Relaxed structures from a DFT study of an O vacancy in a stack of monoclinic HfO2(010) between TiN(001) electrodes with 3.7 more O per nm²

They can include metastable forms and reference structures, such as a clean host or a free molecule. Learned potentials proposed many of the starting structures, and made any amorphous part.

A periodic cell (Hf56N60O119Ti60), relaxed in r2SCAN:
295
Lattice="10.59 0 0 3.6134 10.0883 0 -0.6001 1.0899 30.2853" pbc="T T T"
Ti 6.663 0.746 0.003
Ti 4.936 3.265 0.042
Ti 9.621 6.65 0.03
N 3.464 7.917 0.03
N 4.613 1.177 0.094
N 11.075 2.017 0.074
N 6.97 2.855 0.081
N 5.242 5.403 0.055
N 11.734 6.205 0.079
N 7.601 7.069 0.052
N 9.939 8.741 0.084
Ti 8.725 0.335 2.129
N 6.666 0.763 2.112
N 2.549 1.614 2.095
Ti 11.079 2.026 2.118
N 9.029 2.436 2.094
N 4.916 3.286 2.111
Ti 2.853 3.716 2.122
N 11.392 4.125 2.083
Ti 9.332 4.526 2.135
N 7.287 4.966 2.1
Ti 5.248 5.403 2.149
N 3.18 5.813 2.078
Ti 11.717 6.224 2.148
N 9.652 6.639 2.108
N 5.541 7.505 2.08
Ti 3.486 7.919 2.134
N 12.014 8.327 2.09
N 7.903 9.174 2.11
Ti 5.857 9.607 2.126
N 3.799 10.014 2.078
Ti 4.612 1.155 2.156
Ti 6.975 2.876 2.154
Ti 7.59 7.079 2.154
Ti 9.943 8.751 2.167
N 8.723 0.351 4.248
Ti 6.671 0.768 4.249
Ti 2.547 1.623 4.237
N 11.087 2.037 4.247
Ti 9.039 2.445 4.237
Ti 4.915 3.293 4.206
N 2.864 3.721 4.236
Ti 11.404 4.131 4.247
N 9.344 4.549 4.237
N 5.233 5.398 4.237
Ti 3.179 5.824 4.243
N 11.71 6.24 4.242
Ti 9.654 6.65 4.219
N 7.598 7.076 4.237
Ti 5.544 7.508 4.187
N 3.488 7.926 4.235
Ti 12.018 8.346 4.223
N 5.855 9.603 4.233
Ti 3.798 10.029 4.246
N 4.609 1.193 4.253
N 6.978 2.871 4.255
Ti 7.288 4.962 4.276
N 9.966 8.757 4.255
Ti 7.91 9.186 4.279
Ti 2.88 3.735 6.344
Ti 9.345 4.55 6.339
Ti 5.235 5.401 6.325
Ti 11.714 6.264 6.333
Ti 7.593 7.073 6.32
Ti 3.494 7.945 6.336
Ti 9.971 8.76 6.346
Ti 5.867 9.602 6.339
Ti 8.727 0.351 6.365
N 6.669 0.772 6.407
Ti 4.598 1.219 6.353
N 2.552 1.625 6.398
Ti 11.096 2.056 6.386
N 9.041 2.457 6.406
Ti 6.98 2.862 6.357
N 4.921 3.304 6.373
N 11.412 4.156 6.39
N 7.29 4.963 6.399
N 3.18 5.843 6.385
N 9.652 6.658 6.384
N 5.549 7.507 6.354
N 12.024 8.352 6.39
N 7.916 9.193 6.401
N 3.805 10.039 6.391
N 8.73 0.353 8.412
N 4.605 1.207 8.441
N 2.883 3.755 8.391
N 9.37 4.55 8.438
N 5.235 5.416 8.423
N 11.689 6.302 8.435
N 7.591 7.069 8.357
N 3.508 7.958 8.394
N 5.867 9.619 8.426
Ti 2.525 1.596 8.536
N 6.972 2.844 8.466
Ti 11.456 4.253 8.534
Ti 7.262 4.906 8.543
N 9.963 8.751 8.461
Ti 7.937 9.238 8.542
Ti 3.787 9.962 8.544
Ti 6.701 0.82 8.564
N 0.522 2.084 8.575
Ti 9.11 2.476 8.583
Ti 4.836 3.316 8.648
Ti 3.227 5.936 8.551
Ti 9.599 6.618 8.552
Ti 5.658 7.491 8.627
Ti 11.938 8.336 8.677
O 3.205 6.364 10.448
O 9.235 6.668 10.438
O 5.784 7.566 10.429
O 4.831 3.268 10.453
O 11.771 4.338 10.498
O 7.295 4.559 10.469
O 8.133 9.318 10.508
O 3.572 9.839 10.522
O 6.953 0.841 10.565
O 2.327 1.55 10.608
O 9.233 2.264 10.568
O 11.719 8.542 10.591
Hf 0.61 2.53 11.207
Hf 6.485 2.735 11.363
Hf 9.78 8.388 11.413
Hf 4.207 8.043 11.47
Hf 12.41 10.435 11.618
Hf 3.506 0.439 11.883
Hf 2.564 5.23 11.983
Hf 8.085 5.642 11.96
O 5.138 1.511 12.489
O 10.384 1.433 12.687
O 5.633 9.163 12.743
O 4.144 6.529 12.778
O 9.585 6.817 12.807
O 6.549 4.103 12.943
O 10.983 9.27 12.929
O 7.718 1.707 13.005
O 1.167 3.886 12.95
O 9.114 4.29 13.01
O 2.966 9.061 12.962
O 3.78 4.09 13.109
O 8.345 9.174 13.055
O 12.195 6.495 13.197
O 6.877 6.618 13.197
O 2.533 1.455 13.377
Hf 5.257 5.4 13.995
Hf 10.579 5.445 13.999
Hf 4.442 10.446 14.016
Hf 9.728 10.55 13.993
Hf 7.921 3.248 14.434
Hf 7.06 8.227 14.45
Hf 12.336 8.226 14.442
Hf 2.587 3.157 14.507
O 6.212 2.157 15.13
O 0.892 2.065 15.216
O 5.378 7.144 15.167
O 10.7 7.146 15.21
O 9.348 4.571 15.53
O 3.19 9.587 15.5
O 5.86 9.593 15.547
O 8.512 9.649 15.534
O 11.149 9.639 15.543
O 1.387 4.574 15.569
O 4.062 4.569 15.58
O 6.714 4.592 15.57
O 8.837 2.11 15.875
O 2.72 7.141 15.884
O 8.025 7.173 15.883
O 3.566 2.117 15.96
Hf 5.282 3.191 16.62
Hf 10.557 3.183 16.606
Hf 4.424 8.206 16.594
Hf 9.733 8.248 16.596
Hf 7.976 5.466 17.044
Hf 7.137 10.486 17.047
Hf 12.418 10.503 17.04
Hf 2.677 5.445 17.05
O 9.682 6.53 17.748
O 5.241 1.474 17.754
O 10.504 1.477 17.756
O 4.386 6.514 17.752
O 1.245 4.067 18.1
O 6.542 4.077 18.101
O 5.698 9.113 18.083
O 10.997 9.129 18.088
O 3.9 4.071 18.215
O 9.183 4.08 18.172
O 3.046 9.109 18.155
O 8.353 9.111 18.178
O 2.597 1.467 18.539
O 7.876 1.493 18.52
O 1.755 6.52 18.533
O 7.037 6.523 18.518
Hf 5.321 5.456 19.214
Hf 10.621 5.467 19.201
Hf 4.48 10.505 19.19
Hf 9.786 10.518 19.208
Hf 7.914 3.23 19.637
Hf 7.072 8.248 19.626
Hf 12.37 8.251 19.639
Hf 2.62 3.19 19.66
O 0.907 2.132 20.349
O 5.348 7.185 20.324
O 10.644 7.192 20.333
O 6.206 2.145 20.381
O 9.358 4.614 20.7
O 3.214 9.641 20.669
O 8.5 9.661 20.693
O 1.417 4.586 20.78
O 4.063 4.603 20.752
O 6.71 4.608 20.761
O 5.86 9.627 20.753
O 11.153 9.642 20.757
O 3.547 2.157 21.148
O 8.893 2.165 21.065
O 2.691 7.196 21.141
O 8.014 7.203 21.111
Hf 5.274 3.218 21.826
Hf 10.57 3.211 21.8
Hf 4.434 8.244 21.778
Hf 9.71 8.257 21.783
Hf 7.122 10.484 22.23
Hf 12.44 10.588 22.203
Hf 2.693 5.475 22.26
Hf 7.962 5.501 22.259
O -0.085 1.529 23.018
O 4.38 6.567 22.963
O 9.702 6.593 23.02
O 5.12 1.576 23.052
O 1.212 4.112 23.301
O 6.523 4.125 23.28
O 5.704 9.077 23.274
O 3.04 9.184 23.285
O 8.36 9.16 23.314
O 11 9.161 23.265
O 9.198 4.134 23.355
O 7.786 1.602 23.549
O 3.862 4.131 23.497
O 2.449 1.436 23.653
O 1.75 6.521 23.743
O 7.03 6.565 23.692
Hf 4.503 10.336 24.417
Hf 9.808 10.569 24.364
Hf 5.343 5.542 24.459
Hf 10.625 5.466 24.453
Hf 2.527 3.096 24.735
Hf 12.313 8.316 24.668
Hf 7.932 3.264 24.806
Hf 7.225 8.281 24.949
O 5.678 7.137 25.677
O 6.548 1.952 25.805
O 11.018 7.115 25.779
O 3.347 8.79 25.785
O 8.698 9.591 25.8
O 11.315 9.756 25.808
O 1.077 1.766 25.881
O 1.328 4.321 25.942
O 6.551 4.468 25.886
O 9.333 4.599 25.9
O 5.943 9.693 25.859
O 9.105 2.062 25.956
O 3.848 2.698 26.108
O 3.754 5.559 26.094
O 8.395 7.086 26.118
Hf 9.939 8.441 26.86
Hf 4.215 7.464 26.97
Hf 5.432 3.261 27.079
Hf 10.456 3.112 27.164
Hf 8.016 1.173 27.471
Hf 8.55 5.656 27.621
Hf 5.449 10.694 27.594
Hf 2.422 4.848 27.668
O -0.464 1.178 28.159
O 1.758 2.768 28.203
O 8.549 3.472 28.175
O 10.775 5.016 28.203
O 2.688 6.78 28.208
O 6.253 1.905 28.305
O 6.702 5.909 28.283
O 4.916 8.798 28.272
O 11.174 9.439 28.273
O 7.256 10.452 28.289
O 4.244 4.266 28.368
O 9.214 7.443 28.419
Ti 6.637 6.051 30.116
Ti 7.357 10.279 30.087
N 8.123 1.405 30.244
Ti 8.42 3.516 30.246
N 2.252 4.804 30.201
Ti 10.808 5.213 30.214
Ti 2.566 6.94 30.233
Ti 11.407 9.378 30.234
N 5.251 10.71 30.229
Ti 3.159 11.091 30.218
Ti 1.939 2.691 30.274
N 8.721 5.595 30.254
Ti 4.965 8.588 30.278
